Relaxed point defects in CdIn2GeN4 (Pmn21)

Each is one defect in a periodic cell, named by the atoms that it adds and removes. Nearby atoms may have rearranged, and its site needn't be the most stable one. Unless it was free, the lattice is the bulk crystal's, which may come from another functional.

Ge in place of one Cd atom (Cd7Ge9In16N32, charge +2), loosely relaxed in r2SCAN:
64
Lattice="6.9923 5.8776 -5.5826 6.9923 -5.8776 -5.5826 -6.9923 5.8776 -5.5826" pbc="T T T"
N 5.442 3.951 -14.595
N 8.532 3.951 -14.595
Ge 6.987 4.791 -13.999
Cd 3.493 4.928 -13.93
N 6.987 4.76 -12.124
N 4.892 1.952 -11.785
N 9.079 1.951 -11.785
N 1.942 7.794 -11.797
N 1.669 1.762 -11.684
N 3.464 5.107 -11.655
Ge -0.007 0.871 -11.153
Cd 6.985 0.961 -11.194
Ge 3.426 1 -11.105
Ge 10.546 0.999 -11.105
In 1.717 3.961 -11.132
In 5.227 3.991 -11.13
In 8.746 3.99 -11.13
Cd -0.006 6.815 -11.133
Ge 3.483 6.921 -11.141
In 1.776 9.824 -11.148
N 3.466 1.138 -9.257
N 10.506 1.138 -9.257
N 3.509 7.033 -9.268
N -0.006 0.72 -9.197
N 5.447 -1.921 -8.978
N 8.526 -1.921 -8.978
N -1.528 3.959 -8.988
N 1.517 3.96 -8.989
N 6.987 0.751 -8.927
N 5.471 3.974 -8.95
N 8.502 3.975 -8.95
N -0.006 6.641 -8.85
Ge 6.986 -1.038 -8.357
In -1.731 1.92 -8.364
In 1.718 1.921 -8.364
In 5.254 1.9 -8.37
In 8.718 1.9 -8.371
Cd 3.479 4.937 -8.383
Cd 3.488 -0.95 -8.347
Ge -0.006 4.84 -8.329
Ge 6.987 4.885 -8.344
In -1.759 7.787 -8.344
In 1.746 7.786 -8.345
N 6.986 -1.128 -6.489
N -0.007 4.744 -6.461
N 6.986 4.995 -6.378
N -1.966 1.901 -6.225
N 1.954 1.901 -6.225
N 5.037 1.917 -6.214
N 5.311 -4.115 -6.102
N 3.517 -0.771 -6.072
N -3.514 5.115 -6.108
N 3.501 5.114 -6.107
Cd -0.006 0.949 -5.583
Ge 3.497 1.043 -5.558
In 5.205 3.947 -5.565
In -1.769 3.958 -5.556
In 1.756 3.958 -5.555
In 5.264 -1.918 -5.549
N 3.47 1.155 -3.685
N -0.006 0.768 -3.329
Cd 3.502 -0.941 -2.801
In -1.718 1.912 -2.777
In 1.705 1.912 -2.776

In in place of one N atom (Cd8Ge8In17N31, charge +2), loosely relaxed in r2SCAN:
64
Lattice="6.9923 5.8776 -5.5826 6.9923 -5.8776 -5.5826 -6.9923 5.8776 -5.5826" pbc="T T T"
N 5.468 3.883 -14.532
N 8.555 3.963 -14.529
Ge 6.987 4.807 -13.957
Cd 3.618 4.988 -13.893
N 6.977 4.732 -12.067
N 5.095 1.853 -11.758
N 8.95 1.936 -11.75
N 1.929 7.795 -11.761
N 3.574 5.157 -11.658
N 1.974 1.909 -11.635
In 1.8 4.087 -11.253
Cd 7.031 0.943 -11.114
Ge 3.583 0.978 -11.145
Ge 10.506 1.133 -11.1
In 5.219 3.861 -11.128
In 8.757 3.991 -11.132
Cd 0.032 6.835 -11.081
Ge 3.443 6.949 -11.111
In 1.797 9.837 -11.091
N 3.538 1.111 -9.279
N -0.18 0.609 -9.167
N 10.484 1.165 -9.239
In 1.554 1.847 -9.204
N 3.511 7.015 -9.248
N 1.593 3.99 -9.082
N 5.47 -1.878 -8.986
N 5.476 3.949 -8.989
N 8.547 3.955 -8.997
N 6.991 0.761 -8.861
N -1.468 3.939 -8.927
N 8.564 -1.887 -8.805
N 0.063 6.592 -8.818
Cd 3.519 4.917 -8.363
Ge 6.965 -1.01 -8.284
Cd 3.501 -0.912 -8.301
In -1.694 1.884 -8.338
In 5.249 1.91 -8.302
In 8.722 1.918 -8.325
Cd -3.471 4.846 -8.327
Ge 0.083 4.796 -8.327
Ge 7.019 4.769 -8.319
In -1.648 7.743 -8.293
In 1.764 7.793 -8.312
In 1.439 1.902 -6.542
N 7.028 4.639 -6.475
N 6.966 -1.106 -6.434
N 0.131 4.647 -6.435
N 4.981 -3.84 -6.201
N -2.047 1.958 -6.209
N 5.092 1.926 -6.139
N -3.458 5.08 -6.085
N 3.606 5.215 -6.096
N 3.491 -0.677 -6.021
Cd 6.824 -5.015 -5.833
In 5.242 -1.851 -5.474
In -1.709 3.97 -5.544
In 5.273 3.967 -5.499
Ge 3.633 1.083 -5.354
Cd -0.561 0.65 -5.285
In 1.888 4.347 -5.273
N 3.551 1.087 -3.506
N -0.004 0.751 -3.164
In 1.767 1.901 -2.685
In -1.783 1.997 -2.737

In in place of one N atom (Cd8Ge8In17N31, charge +4), loosely relaxed in r2SCAN:
64
Lattice="6.9923 5.8776 -5.5826 6.9923 -5.8776 -5.5826 -6.9923 5.8776 -5.5826" pbc="T T T"
N 5.432 3.894 -14.554
N 8.529 3.961 -14.576
Ge 6.975 4.62 -13.867
Cd 3.493 4.895 -13.891
N 6.958 4.722 -12.043
N 8.904 1.885 -11.789
N 1.909 7.778 -11.809
N 1.851 1.873 -11.651
N 4.978 1.904 -11.721
N 3.468 5.124 -11.632
Cd 6.971 0.912 -11.204
Ge 10.429 0.999 -11.178
In 1.728 4.002 -11.159
Ge 3.448 6.936 -11.179
In 1.743 9.81 -11.151
Ge 3.455 1.032 -11.1
In 8.732 3.921 -11.124
In 5.18 3.955 -11.135
N 10.506 1.049 -9.306
N 3.455 7.149 -9.326
N 3.335 1.196 -9.19
In 1.039 1.482 -9.214
N 5.431 -1.841 -9.001
N 1.468 3.745 -8.98
N -1.546 3.934 -8.973
N 5.409 3.867 -8.986
N 8.504 3.913 -8.994
N 7.099 0.657 -8.94
N -0.004 6.562 -8.899
N 8.52 -1.983 -8.813
In 5.425 1.76 -8.467
In 8.763 1.876 -8.366
Ge 6.966 4.745 -8.36
Cd 3.693 5.232 -8.439
Ge 6.976 -1.084 -8.274
Cd 3.47 -0.921 -8.294
In -1.824 1.928 -8.34
Ge -0.004 4.763 -8.312
Cd -3.528 4.869 -8.318
In -1.735 7.69 -8.276
In 1.69 7.763 -8.344
In 2.952 2.785 -7.643
N 6.948 4.616 -6.487
N -0.018 4.702 -6.457
N 6.923 -1.127 -6.416
N 4.918 -3.953 -6.274
N 4.804 1.951 -6.338
N -1.991 1.909 -6.218
N 3.422 5.036 -6.139
Cd 6.791 -5.008 -6.044
N 3.45 -0.787 -6.042
N 1.91 1.923 -6.022
N -3.541 5.129 -6.041
Cd -0.046 0.946 -5.566
Cd 6.929 0.96 -5.58
In -1.8 3.977 -5.567
In 5.179 -1.939 -5.528
In 5.2 3.926 -5.521
Ge 3.428 0.961 -5.437
In 1.63 4.008 -5.331
N 3.505 1.078 -3.589
N -0.059 0.701 -3.245
In -1.763 2.017 -2.849
In 1.719 1.83 -2.728

In in place of one N atom (Cd8Ge8In17N31, charge +6), loosely relaxed in r2SCAN:
64
Lattice="6.9923 5.8776 -5.5826 6.9923 -5.8776 -5.5826 -6.9923 5.8776 -5.5826" pbc="T T T"
N 5.455 3.834 -14.461
N 8.53 4.013 -14.53
Ge 6.969 4.776 -13.887
Cd 3.601 4.931 -13.81
N 7.028 4.779 -12.017
N 8.92 1.888 -11.761
N 1.969 7.847 -11.828
N 5.046 1.908 -11.715
N 1.912 1.893 -11.58
N 3.573 5.195 -11.545
Cd 6.981 0.956 -11.178
Ge 10.468 1.05 -11.167
In 1.844 4.04 -11.194
Ge 3.502 7.039 -11.169
Ge 3.547 1.042 -11.075
In 5.273 3.933 -11.117
In 8.745 3.926 -11.1
In 1.777 9.857 -11.085
Cd 0.237 6.782 -11.02
N 10.472 1.032 -9.307
N 3.487 7.338 -9.328
N 3.483 1.265 -9.153
In 1.386 1.704 -9.243
N -0.277 0.591 -9.031
N 8.528 3.955 -8.977
N 5.477 -1.799 -8.942
N 7.134 0.668 -8.904
N -1.487 3.938 -8.923
N 1.613 3.859 -8.908
N 5.417 3.872 -8.923
N 0.035 6.568 -8.819
N 8.574 -1.973 -8.732
Cd 3.805 5.396 -8.648
In 5.467 1.755 -8.402
In 8.788 1.918 -8.372
Cd 3.475 -0.907 -8.33
In -1.808 1.898 -8.34
Ge 0.046 4.774 -8.264
Ge 6.992 4.757 -8.309
In -1.703 7.699 -8.251
In 1.707 7.86 -8.3
Ge 7.004 -1.055 -8.212
Cd -3.494 4.83 -8.247
In 3.126 3.117 -7.53
N 6.974 4.585 -6.461
N 6.985 -1.095 -6.353
N 0.071 4.65 -6.405
N 4.564 2.079 -6.326
N 4.96 -3.941 -6.246
N -1.953 1.992 -6.217
N 3.501 5.044 -6.169
N 3.519 -0.827 -6.06
N -3.482 5.145 -6.002
Cd 6.757 -5.092 -5.799
In 5.282 -1.988 -5.466
Cd -0.257 0.837 -5.452
In -1.747 3.999 -5.501
In 5.269 3.973 -5.386
Ge 3.734 0.78 -5.319
In 1.705 4.413 -5.156
N 3.483 1.08 -3.57
N -0.041 0.717 -3.227
In -1.71 2.074 -2.773
In 1.701 1.823 -2.636

In in place of one N atom (Cd8Ge8In17N31, charge -2), loosely relaxed in r2SCAN:
64
Lattice="6.9923 5.8776 -5.5826 6.9923 -5.8776 -5.5826 -6.9923 5.8776 -5.5826" pbc="T T T"
N 5.44 3.92 -14.592
N 8.55 3.967 -14.534
Ge 6.969 4.802 -13.96
Cd 3.587 5 -13.924
N 6.915 4.545 -12.105
N 1.982 1.878 -11.881
N 5.017 1.898 -11.779
N 1.927 7.79 -11.785
N 9.005 2.01 -11.711
N 3.53 5.159 -11.658
In 1.789 3.958 -11.308
Ge 3.503 0.989 -11.206
Cd 7.007 1.105 -11.108
Ge 10.559 1.163 -11.093
In 5.161 3.886 -11.09
In 8.769 4.101 -11.139
Cd 0.07 6.808 -11.093
Ge 3.423 6.944 -11.101
In 1.777 9.813 -11.089
N 3.503 1.116 -9.349
N 10.522 1.221 -9.227
N 1.523 4.042 -9.162
N 3.481 7.04 -9.234
N -0.089 0.649 -9.089
N 5.486 -1.885 -9
N 5.419 3.929 -8.95
N 8.496 3.968 -8.992
N 6.975 0.786 -8.863
N -1.469 3.932 -8.88
N 0.059 6.666 -8.863
N 8.585 -1.797 -8.816
In 1.648 1.926 -8.696
Ge 6.984 -1 -8.296
Cd 3.515 -0.906 -8.318
In -1.647 1.871 -8.279
In 5.201 1.881 -8.301
In 8.722 1.929 -8.345
Cd -3.485 4.84 -8.316
Ge 6.961 4.766 -8.272
Ge 0.053 4.874 -8.321
Cd 3.436 4.919 -8.345
In -1.681 7.781 -8.31
In 1.753 7.819 -8.261
N -0.021 4.965 -6.46
N 6.983 -1.106 -6.449
N 6.98 4.578 -6.431
N 5.101 -3.922 -6.18
N 5.171 1.851 -6.153
N -2.096 1.956 -6.186
In 1.607 1.879 -6.136
N -3.481 5.056 -6.071
N 3.579 5.291 -6.106
N 3.671 -0.903 -6.046
Cd 7.004 -5.026 -5.757
In 5.153 3.918 -5.554
In -1.668 3.968 -5.569
Ge 3.689 0.896 -5.479
In 5.36 -1.97 -5.432
In 1.791 4.31 -5.429
Cd -0.472 0.648 -5.348
N 3.616 1.014 -3.581
N -0.081 0.707 -3.084
In 1.748 1.904 -2.957
In -1.768 1.975 -2.729

In in place of one N atom (Cd8Ge8In17N31, charge +3, atomic moments summing to 0.6 μB), loosely relaxed in r2SCAN:
64
Lattice="6.9923 5.8776 -5.5826 6.9923 -5.8776 -5.5826 -6.9923 5.8776 -5.5826" pbc="T T T"
N 5.466 3.875 -14.572
N 8.549 3.953 -14.559
Ge 6.984 4.768 -13.952
Cd 3.676 4.957 -13.799
N 6.97 4.688 -12.079
N 5.079 1.869 -11.824
N 1.958 7.782 -11.757
N 8.952 1.916 -11.748
N 1.972 1.877 -11.635
N 3.547 5.126 -11.592
Ge 3.601 0.961 -11.185
In 1.786 4.031 -11.189
Cd 6.979 1.004 -11.146
Ge 10.552 1.169 -11.125
In 5.23 3.878 -11.11
In 8.741 3.978 -11.132
Cd 0.033 6.867 -11.076
Ge 3.473 6.928 -11.084
In 1.795 9.831 -11.121
N 3.596 1.051 -9.316
N 10.474 1.105 -9.255
In 1.619 1.682 -9.224
N 3.499 6.998 -9.226
N -0.169 0.617 -9.066
N 5.482 -1.906 -8.957
N 5.469 3.92 -8.979
N 8.532 3.933 -8.998
N 7.021 0.714 -8.887
N -1.499 3.941 -8.914
N 1.579 3.853 -8.932
N 0.055 6.575 -8.801
N 8.564 -1.891 -8.704
Cd -3.507 4.876 -8.363
Cd 3.526 4.906 -8.363
In -1.703 7.73 -8.37
Cd 3.505 -0.968 -8.313
In -1.736 1.888 -8.323
In 5.273 1.885 -8.32
In 8.733 1.907 -8.316
Ge 0.048 4.79 -8.323
Ge 7.007 4.77 -8.334
In 1.762 7.793 -8.314
Ge 6.952 -1.032 -8.217
In 1.38 2.546 -6.625
N 7.014 4.649 -6.481
N 6.969 -1.086 -6.366
N 0.187 4.52 -6.416
N 5.019 -3.814 -6.21
N -2.003 1.926 -6.179
N 5.05 1.913 -6.173
N 3.459 -0.698 -6.06
N -3.443 5.064 -6.123
N 3.599 5.241 -6.11
Cd 6.814 -5.028 -5.784
In 5.218 -1.825 -5.468
Ge 3.553 1.066 -5.474
In -1.721 3.951 -5.511
In 5.241 3.956 -5.535
Cd -0.306 0.708 -5.429
In 1.893 4.735 -5.024
N 3.477 1.117 -3.623
N -0.005 0.729 -3.228
In -1.755 1.944 -2.766
In 1.731 1.883 -2.694

In in place of one N atom (Cd8Ge8In17N31, charge +1, atomic moments summing to 0.7 μB), loosely relaxed in r2SCAN:
64
Lattice="6.9923 5.8776 -5.5826 6.9923 -5.8776 -5.5826 -6.9923 5.8776 -5.5826" pbc="T T T"
N 5.467 3.89 -14.539
N 8.557 3.968 -14.532
Ge 6.987 4.811 -13.957
Cd 3.626 4.994 -13.887
N 6.979 4.734 -12.066
N 5.073 1.883 -11.788
N 1.92 7.795 -11.762
N 1.975 1.896 -11.686
N 8.958 1.941 -11.745
N 3.555 5.155 -11.649
In 1.797 4.04 -11.251
Ge 3.57 0.983 -11.173
Cd 7.006 1 -11.111
Ge 10.508 1.116 -11.101
In 5.214 3.883 -11.126
In 8.769 4.001 -11.137
Cd 0.042 6.818 -11.088
Ge 3.428 6.946 -11.105
In 1.791 9.837 -11.097
N 3.564 1.097 -9.317
N -0.168 0.614 -9.157
N 10.492 1.173 -9.24
N 3.501 7.018 -9.24
In 1.597 1.827 -9.054
N 1.579 3.991 -9.082
N 5.483 -1.886 -8.992
N 5.463 3.95 -8.986
N 8.534 3.955 -9
N 6.994 0.761 -8.856
N -1.467 3.934 -8.912
N 8.581 -1.853 -8.764
N 0.063 6.609 -8.841
Cd 3.499 4.915 -8.354
Ge 6.966 -1.009 -8.267
Cd 3.513 -0.911 -8.3
In -1.682 1.879 -8.322
In 5.247 1.909 -8.305
In 8.727 1.919 -8.324
Ge 0.076 4.817 -8.326
Ge 7.008 4.771 -8.314
Cd -3.474 4.855 -8.342
In -1.664 7.742 -8.322
In 1.757 7.8 -8.305
N 7.015 4.633 -6.47
N 6.966 -1.122 -6.42
In 1.494 1.92 -6.432
N 0.074 4.773 -6.44
N 5 -3.887 -6.202
N -2.082 1.961 -6.208
N 5.136 1.913 -6.148
N -3.465 5.078 -6.101
N 3.56 5.19 -6.077
N 3.549 -0.752 -6.024
Cd 6.882 -5.008 -5.812
In -1.705 3.969 -5.557
In 5.266 -1.904 -5.458
In 5.251 3.959 -5.508
Ge 3.649 1.041 -5.435
Cd -0.542 0.69 -5.303
In 1.8 4.358 -5.255
N 3.555 1.077 -3.565
N -0.014 0.743 -3.156
In 1.772 1.906 -2.744
In -1.778 1.987 -2.74

In in place of one N atom (Cd8Ge8In17N31, charge +5, atomic moments summing to 0.6 μB), loosely relaxed in r2SCAN:
64
Lattice="6.9923 5.8776 -5.5826 6.9923 -5.8776 -5.5826 -6.9923 5.8776 -5.5826" pbc="T T T"
N 5.478 3.855 -14.477
N 8.553 3.999 -14.541
Ge 6.998 4.788 -13.903
Cd 3.595 4.94 -13.873
N 7.05 4.807 -12.034
N 8.923 1.893 -11.784
N 1.971 7.831 -11.783
N 5.055 1.941 -11.703
N 1.923 1.926 -11.576
N 3.569 5.188 -11.625
Ge 10.452 1.044 -11.153
In 1.831 4.095 -11.197
Cd 6.997 0.983 -11.148
Ge 3.557 1.063 -11.073
In 8.752 3.925 -11.106
In 5.278 3.992 -11.14
Cd 0.092 6.854 -11.096
Ge 3.503 6.992 -11.133
In 1.785 9.862 -11.099
N 10.472 1.076 -9.295
In 1.384 1.76 -9.296
N 3.494 7.147 -9.283
N 3.474 1.245 -9.14
N -0.256 0.607 -9.046
N 5.483 3.933 -8.986
N 8.564 3.952 -8.976
N 5.467 -1.844 -8.946
N 7.092 0.695 -8.88
N -1.477 3.925 -8.932
N 1.628 3.896 -8.906
N 0.029 6.582 -8.859
N 8.556 -1.946 -8.736
Cd 3.68 5.166 -8.499
In 5.436 1.866 -8.441
Cd 3.49 -0.907 -8.318
In -1.799 1.892 -8.316
In 8.775 1.912 -8.336
Cd -3.473 4.844 -8.264
Ge 0.044 4.797 -8.288
Ge 7.025 4.786 -8.341
In 1.728 7.829 -8.337
Ge 6.975 -1.043 -8.218
In -1.679 7.723 -8.24
In 2.884 2.825 -7.238
N 6.994 4.61 -6.486
N 6.966 -1.088 -6.359
N 0.023 4.725 -6.42
N 4.943 -3.953 -6.26
N 4.808 2.003 -6.274
N -1.958 1.982 -6.185
N 3.485 5.033 -6.118
N 3.524 -0.816 -6.044
N -3.485 5.169 -6.016
Cd 6.753 -5.079 -5.812
In 5.275 -2.002 -5.476
Cd -0.159 0.896 -5.486
In -1.764 4.006 -5.506
In 5.285 3.985 -5.413
Ge 3.753 0.804 -5.314
In 1.644 4.319 -5.188
N 3.506 1.106 -3.559
N 0.006 0.743 -3.247
In -1.731 2.002 -2.801
In 1.721 1.857 -2.629

In in place of one N atom (Cd8Ge8In17N31, charge -1, atomic moments summing to 0.6 μB), relaxed in r2SCAN:
64
Lattice="6.9923 5.8776 -5.5826 6.9923 -5.8776 -5.5826 -6.9923 5.8776 -5.5826" pbc="T T T"
N 5.457 3.915 -14.567
N 8.553 3.969 -14.531
Ge 6.982 4.814 -13.956
Cd 3.599 4.997 -13.912
N 6.956 4.649 -12.078
N 1.986 1.896 -11.852
N 5.031 1.911 -11.788
N 1.923 7.796 -11.775
N 8.991 1.967 -11.735
N 3.544 5.164 -11.654
In 1.798 3.98 -11.282
Ge 3.515 1.002 -11.202
Cd 6.995 1.095 -11.1
Ge 10.537 1.116 -11.102
In 5.185 3.892 -11.106
In 8.788 4.04 -11.14
Cd 0.047 6.811 -11.108
Ge 3.425 6.95 -11.104
In 1.773 9.826 -11.092
N 3.517 1.119 -9.347
N 10.508 1.202 -9.238
N 3.5 7.038 -9.239
N -0.105 0.65 -9.097
N 1.54 4.034 -9.133
N 5.491 -1.888 -8.998
N 5.433 3.944 -8.964
N 8.509 3.96 -8.998
N 6.976 0.783 -8.853
N -1.467 3.929 -8.895
N 0.064 6.655 -8.879
N 8.589 -1.795 -8.796
In 1.641 1.905 -8.735
Ge 6.98 -1 -8.279
Cd 3.52 -0.904 -8.319
In -1.666 1.876 -8.305
In 5.208 1.897 -8.306
In 8.724 1.923 -8.336
Cd -3.477 4.838 -8.319
Ge 6.98 4.772 -8.292
Ge 0.054 4.868 -8.33
Cd 3.454 4.923 -8.346
In -1.668 7.766 -8.318
In 1.757 7.81 -8.288
N -0.035 4.958 -6.466
N 6.981 -1.118 -6.434
N 6.983 4.606 -6.448
N 5.076 -3.96 -6.19
In 1.594 1.875 -6.167
N 5.132 1.868 -6.155
N -2.092 1.969 -6.204
N -3.489 5.073 -6.078
N 3.537 5.217 -6.083
N 3.662 -0.913 -6.044
Cd 7.006 -5.012 -5.754
In -1.692 3.983 -5.567
Ge 3.679 0.879 -5.466
In 5.184 3.929 -5.534
In 5.349 -1.996 -5.443
In 1.715 4.331 -5.373
Cd -0.53 0.671 -5.331
N 3.613 1.018 -3.576
N -0.043 0.722 -3.135
In 1.775 1.919 -2.908
In -1.756 1.977 -2.73

In in place of one Cd atom (Cd7Ge8In17N32, charge +1), relaxed in r2SCAN:
64
Lattice="6.9923 5.8776 -5.5826 6.9923 -5.8776 -5.5826 -6.9923 5.8776 -5.5826" pbc="T T T"
N 5.46 3.959 -14.563
N 8.531 3.958 -14.563
Ge 6.995 4.82 -13.931
Cd 3.502 4.937 -13.931
N 6.995 4.75 -12.063
N 4.995 1.925 -11.766
N 8.994 1.925 -11.764
N 1.961 7.784 -11.776
N 1.883 1.875 -11.741
N 3.497 5.121 -11.657
In 0.002 0.921 -11.16
Cd 6.994 0.949 -11.153
Ge 3.482 1.036 -11.11
Ge 10.507 1.035 -11.11
In 1.762 3.976 -11.12
In 5.237 3.972 -11.122
In 8.752 3.973 -11.121
Cd 0.002 6.807 -11.139
Ge 3.497 6.92 -11.121
In 1.78 9.815 -11.123
N 3.497 7.024 -9.252
N 3.486 1.148 -9.249
N 10.504 1.148 -9.249
N 5.458 -1.911 -8.975
N 8.532 -1.91 -8.976
N 0.002 0.745 -8.97
N -1.527 3.958 -8.976
N 1.533 3.958 -8.975
N 5.469 3.965 -8.963
N 8.522 3.966 -8.962
N 6.995 0.749 -8.88
N 0.003 6.63 -8.864
Cd -3.492 4.936 -8.354
Cd 3.497 4.936 -8.354
Ge 6.995 -1.044 -8.333
Cd 3.495 -0.94 -8.348
In -1.732 1.92 -8.32
In 1.737 1.919 -8.321
In 5.262 1.905 -8.345
In 8.728 1.905 -8.345
Ge 0.003 4.834 -8.327
Ge 6.995 4.842 -8.326
In -1.731 7.787 -8.331
In 1.736 7.786 -8.33
N 6.995 -1.157 -6.466
N 0.002 4.738 -6.46
N 6.995 4.803 -6.424
N 5.113 -4.003 -6.158
N -1.956 1.912 -6.179
N 1.961 1.913 -6.179
N 5.035 1.906 -6.193
N 3.499 -0.756 -6.074
N -3.505 5.126 -6.08
N 3.509 5.126 -6.08
In 5.234 -1.901 -5.538
Cd 0.002 0.942 -5.542
Ge 3.5 1.043 -5.539
In 5.217 3.938 -5.541
In -1.76 3.973 -5.544
In 1.764 3.972 -5.545
N 3.5 1.146 -3.67
N 0.003 0.762 -3.255
In -1.739 1.925 -2.77
In 1.744 1.925 -2.769

In in place of one Ge atom (Cd8Ge7In17N32, charge -1), relaxed in r2SCAN:
64
Lattice="6.9923 5.8776 -5.5826 6.9923 -5.8776 -5.5826 -6.9923 5.8776 -5.5826" pbc="T T T"
N 5.446 4.024 -14.568
N 8.536 4.024 -14.568
Cd 3.481 4.93 -13.927
Ge 6.991 4.854 -13.915
N 6.991 4.721 -12.049
N 1.962 1.871 -11.78
N 5.017 1.934 -11.768
N 8.964 1.934 -11.767
N 1.979 7.81 -11.783
N 3.5 5.139 -11.672
In 1.786 3.932 -11.151
Cd -0.002 0.937 -11.12
Ge 3.504 1.031 -11.123
Cd 6.99 0.975 -11.113
Ge 10.477 1.031 -11.122
In 5.222 3.979 -11.121
In 8.76 3.979 -11.121
Ge 3.492 6.927 -11.12
In 1.763 9.849 -11.127
N 3.528 1.099 -9.261
N 10.453 1.099 -9.261
N 3.489 7.039 -9.255
N -1.721 3.865 -9.043
N 1.719 3.865 -9.043
N 5.469 3.958 -8.981
N 8.513 3.958 -8.981
N -0.002 6.865 -8.953
N 5.453 -1.942 -8.92
N 8.528 -1.942 -8.92
N -0.001 0.772 -8.85
N 6.991 0.749 -8.824
Ge 6.991 -1.057 -8.31
Cd 3.508 -0.947 -8.344
In -1.774 1.888 -8.338
In 1.771 1.888 -8.338
In 5.251 1.916 -8.34
In 8.73 1.916 -8.34
Ge 6.991 4.821 -8.333
Cd -3.515 4.942 -8.348
In -0.001 4.857 -8.338
Cd 3.512 4.942 -8.348
In -1.743 7.853 -8.337
In 1.74 7.852 -8.337
N 6.99 4.729 -6.466
N 6.991 -1.157 -6.438
N 5.027 -4.006 -6.197
N -1.961 1.906 -6.177
N 1.958 1.906 -6.177
N 5.01 1.933 -6.2
N -0.002 4.76 -6.24
N 3.489 -0.738 -6.089
N -3.488 5.115 -6.079
N 3.484 5.116 -6.079
In 5.203 -1.945 -5.568
Cd -0.002 0.941 -5.577
Cd 6.99 0.957 -5.592
Ge 3.497 1.049 -5.537
In -1.769 3.948 -5.495
In 1.766 3.948 -5.495
In 5.225 3.971 -5.545
N 3.5 1.161 -3.672
N -0.002 0.731 -3.302
In -1.73 1.882 -2.75
In 1.727 1.881 -2.75
